Relaxed structures: Pa-3 PdSb2(100) on Fm-3m Cu(110)

2 cells of PdSb2(100) on 9 of Cu(110), with [010] along [1-11]; the film is strained by +1.0% and −4.8% in the plane and +2.1% along its normal. The learned potential PET-MAD placed the film on the substrate, for up to three pairs of terminations. DFT then relaxed up to 6 Å on each side of the interface, with the rest of the substrate held and the rest of the film rigid, and the same atoms of each slab alone.

The interface (90 Cu, 16 Pd and 32 Sb atoms), relaxed in r2SCAN+rVV10:
138
Lattice="-5.0479 3.5694 0 -7.5718 -10.7081 0 0 0 38.4" pbc="T T F"
Cu -8.83 -8.925 7.033
Cu -11.354 -5.356 7.033
Cu -8.83 -5.356 7.033
Cu -6.306 -5.356 7.033
Cu -8.83 -1.787 7.033
Cu -6.306 -1.787 7.033
Cu -3.782 -1.787 7.033
Cu -6.306 1.783 7.033
Cu -3.782 1.783 7.033
Cu -10.092 -7.141 8.168
Cu -7.568 -7.141 8.168
Cu -10.092 -3.571 8.168
Cu -7.568 -3.571 8.168
Cu -5.044 -3.571 8.168
Cu -7.568 -0.002 8.168
Cu -5.044 -0.002 8.168
Cu -2.52 -0.002 8.168
Cu -5.044 3.568 8.168
Cu -8.829 -8.923 9.465
Cu -11.353 -5.354 9.465
Cu -8.829 -5.354 9.465
Cu -6.305 -5.354 9.465
Cu -8.829 -1.785 9.465
Cu -6.305 -1.785 9.465
Cu -3.781 -1.784 9.465
Cu -6.305 1.785 9.465
Cu -3.781 1.785 9.465
Cu -10.094 -7.139 10.7
Cu -7.57 -7.139 10.7
Cu -10.094 -3.57 10.7
Cu -7.57 -3.57 10.7
Cu -5.046 -3.57 10.7
Cu -7.57 0 10.7
Cu -5.046 0 10.7
Cu -2.523 0 10.7
Cu -5.046 3.569 10.7
Cu -8.834 -8.924 11.939
Cu -6.31 -8.923 11.939
Cu -8.834 -5.354 11.939
Cu -6.31 -5.354 11.939
Cu -3.786 -5.354 11.939
Cu -6.31 -1.785 11.939
Cu -3.786 -1.785 11.939
Cu -1.262 -1.785 11.939
Cu -3.786 1.785 11.939
Cu -10.089 -7.144 13.157
Cu -7.558 -7.118 13.187
Cu -10.076 -3.551 13.166
Cu -5.044 -3.565 13.233
Cu -2.529 -3.572 13.231
Cu -5.069 -0.008 13.216
Cu -2.546 -0.007 13.21
Cu -5.057 3.553 13.171
Cu -7.573 -3.571 13.259
Cu -8.825 -8.928 14.376
Cu -11.34 -5.368 14.358
Cu -3.814 1.784 14.442
Cu -8.81 -5.38 14.501
Cu -6.293 -5.323 14.489
Cu -8.8 -1.766 14.5
Cu -6.326 -1.807 14.537
Cu -3.815 -1.778 14.483
Cu -1.299 -1.764 14.467
Cu -10.083 -7.17 15.585
Cu -10.049 -3.562 15.565
Cu -0.015 0.01 15.648
Cu -7.464 -7.166 15.657
Cu -5.088 0.057 15.72
Cu -2.573 0.064 15.732
Cu -5.075 -3.589 15.803
Cu -2.538 -3.529 15.777
Cu -7.598 -3.696 15.901
Cu -8.825 -8.804 16.795
Cu -11.224 -5.447 16.767
Cu -8.81 -1.769 17.032
Cu -3.843 -1.714 16.983
Cu -1.285 -1.656 17.003
Cu -3.757 1.95 17.04
Cu -6.336 -1.772 17.071
Cu -6.247 -5.543 17.17
Cu -8.703 -5.984 17.306
Cu -9.743 -3.948 17.839
Cu -7.638 -10.335 18.121
Cu -5.032 0.162 18.147
Cu -5.028 -3.55 18.317
Cu -2.619 -3.349 18.259
Cu -2.611 0.059 18.267
Cu -7.436 -3.669 18.36
Cu -7.248 -7.615 18.454
Cu -9.605 -8.394 18.966
Sb -10.432 -6.068 19.409
Sb -4.894 -6.083 19.752
Sb -6.365 -1.38 19.753
Sb -5.875 2.257 19.767
Pd -7.75 -9.379 20.614
Pd -8.44 -4.747 20.567
Pd -3.786 -3.999 20.687
Pd -4.411 0.293 20.693
Sb -7.069 -6.915 21.415
Sb -10.169 -8.706 21.469
Sb -2.997 -1.698 21.513
Sb -6.297 -3.499 21.585
Sb -7.681 -10.485 23.04
Sb -9.498 -5.199 23.008
Sb -3.816 -5.2 23.108
Sb -5.611 0.078 23.092
Pd -10.266 -7.582 23.906
Pd -5.879 -6.697 23.907
Pd -6.433 -2.283 23.98
Pd -2.007 -1.384 23.958
Sb -7.83 -8.278 24.788
Sb -7.345 -4.651 24.779
Sb -3.987 -2.954 24.8
Sb -3.472 0.718 24.802
Sb -10.338 -6.476 26.376
Sb -4.748 -6.419 26.373
Sb -6.552 -1.123 26.376
Sb -0.962 -1.065 26.373
Pd -7.722 -9.387 27.236
Pd -8.359 -4.919 27.242
Pd -3.936 -4.033 27.236
Pd -4.573 0.435 27.242
Sb -10.155 -8.742 28.093
Sb -6.944 -7 28.09
Sb -6.369 -3.388 28.093
Sb -3.158 -1.646 28.09
Sb -7.532 -10.28 29.805
Sb -9.265 -5.042 29.807
Sb -3.746 -4.925 29.805
Sb -5.479 0.312 29.807
Pd -10.113 -7.463 30.368
Pd -5.744 -6.534 30.362
Pd -6.327 -2.109 30.368
Pd -1.958 -1.18 30.362
Sb -7.729 -7.913 31.424
Sb -6.967 -4.443 31.421
Sb -3.943 -2.559 31.424
Sb -3.181 0.911 31.421

The strained slab of Pa-3 PdSb2(100) alone (16 Pd and 32 Sb atoms), relaxed in r2SCAN+rVV10:
48
Lattice="-5.0479 3.5694 0 -7.5718 -10.7081 0 0 0 25.6" pbc="T T F"
Sb -4.402 -6.163 7.026
Sb -10.215 -6.069 7.027
Sb -0.616 -0.809 7.026
Sb -6.429 -0.715 7.027
Pd -7.558 -9.187 8.054
Pd -8.228 -4.697 8.055
Pd -3.772 -3.833 8.054
Pd -4.442 0.657 8.055
Sb -10.018 -8.437 8.608
Sb -6.702 -6.767 8.606
Sb -6.232 -3.083 8.608
Sb -2.916 -1.413 8.606
Sb -7.669 -10.547 10.292
Sb -9.474 -5.255 10.293
Sb -3.883 -5.193 10.292
Sb -5.688 0.099 10.293
Pd -10.259 -7.613 11.158
Pd -5.846 -6.719 11.155
Pd -6.473 -2.259 11.158
Pd -2.061 -1.365 11.155
Sb -7.825 -8.294 11.996
Sb -7.299 -4.65 11.999
Sb -4.04 -2.94 11.996
Sb -3.513 0.704 11.999
Sb -10.345 -6.483 13.592
Sb -4.755 -6.426 13.589
Sb -6.559 -1.129 13.592
Sb -0.969 -1.072 13.589
Pd -7.729 -9.394 14.452
Pd -8.366 -4.925 14.458
Pd -3.943 -4.04 14.452
Pd -4.58 0.429 14.458
Sb -10.162 -8.748 15.309
Sb -6.951 -7.007 15.306
Sb -6.376 -3.394 15.309
Sb -3.165 -1.652 15.306
Sb -7.538 -10.286 17.02
Sb -9.271 -5.048 17.023
Sb -3.752 -4.932 17.02
Sb -5.485 0.306 17.023
Pd -10.12 -7.469 17.584
Pd -5.751 -6.541 17.578
Pd -6.334 -2.115 17.584
Pd -1.965 -1.187 17.578
Sb -7.736 -7.92 18.64
Sb -6.974 -4.45 18.637
Sb -3.95 -2.566 18.64
Sb -3.188 0.904 18.637
